Relaxed crystal structures

CdBeSe2 (P-4m2), relaxed in r2SCAN+rVV10:
{"group": "P-4m2", "cell": {"a": 3.897, "c": 5.854}, "sites": [["Cd", "1a", 0, 0, 0], ["Be", "1c", 0.5, 0.5, 0.5], ["Se", "2g", 0, 0.5, 0.2973]]}
